Relaxed crystal structures

La2Cu2Cl (P-6m2), relaxed in r2SCAN:
{"group": "P-6m2", "cell": {"a": 4.206, "c": 8.176}, "sites": [["La", "2g", 0, 0, 0.2259], ["Cu", "1c", "1/3", "2/3", 0], ["Cu", "1e", "2/3", "1/3", 0], ["Cl", "1d", "1/3", "2/3", 0.5]]}

LaCu2Si2 (I4/mmm), relaxed in r2SCAN:
{"group": "I4/mmm", "cell": {"a": 4.155, "c": 9.88}, "sites": [["La", "2a", 0, 0, 0], ["Cu", "4d", 0, 0.5, 0.25], ["Si", "4e", 0, 0, 0.3764]]}

TlCu2S2 (I4/mmm), relaxed in r2SCAN:
{"group": "I4/mmm", "cell": {"a": 3.764, "c": 13.635}, "sites": [["Tl", "2a", 0, 0, 0], ["Cu", "4d", 0, 0.5, 0.25], ["S", "4e", 0, 0, 0.3517]]}

KCu2S2 (I4/mmm), relaxed in r2SCAN:
{"group": "I4/mmm", "cell": {"a": 3.816, "c": 13.186}, "sites": [["K", "2a", 0, 0, 0], ["Cu", "4d", 0, 0.5, 0.25], ["S", "4e", 0, 0, 0.3526]]}

CsCu2S2 (I4/mmm), relaxed in r2SCAN:
{"group": "I4/mmm", "cell": {"a": 3.91, "c": 14.202}, "sites": [["Cs", "2a", 0, 0, 0], ["Cu", "4d", 0, 0.5, 0.25], ["S", "4e", 0, 0, 0.3413]]}

NaCu2S2 (P-3m1), relaxed in r2SCAN:
{"group": "P-3m1", "cell": {"a": 3.795, "c": 6.839}, "sites": [["Na", "1a", 0, 0, 0], ["Cu", "2d", "1/3", "2/3", 0.6276], ["S", "2d", "1/3", "2/3", 0.2736]]}

KCu2S2 (P-3m1), relaxed in r2SCAN:
{"group": "P-3m1", "cell": {"a": 3.848, "c": 7.505}, "sites": [["K", "1a", 0, 0, 0], ["Cu", "2d", "1/3", "2/3", 0.6192], ["S", "2d", "1/3", "2/3", 0.2981]]}

NaCu2S2 (P4mm), relaxed in r2SCAN:
{"group": "P4mm", "cell": {"a": 3.762, "c": 6.743}, "sites": [["Na", "1b", 0.5, 0.5, 0.371], ["Cu", "2c", 0.5, 0, -0.0282], ["S", "1a", 0, 0, 0.1899], ["S", "1b", 0.5, 0.5, 0.7764]]}

LiCu2S2 (P-4m2), relaxed in r2SCAN:
{"group": "P-4m2", "cell": {"a": 3.773, "c": 5.943}, "sites": [["Li", "1d", 0, 0, 0.5], ["Cu", "1a", 0, 0, 0], ["Cu", "1b", 0.5, 0.5, 0], ["S", "2g", 0, 0.5, 0.2307]]}

RbCu2S2 (I4/mmm), relaxed in r2SCAN:
{"group": "I4/mmm", "cell": {"a": 3.852, "c": 13.671}, "sites": [["Rb", "2a", 0, 0, 0], ["Cu", "4d", 0, 0.5, 0.25], ["S", "4e", 0, 0, 0.3475]]}
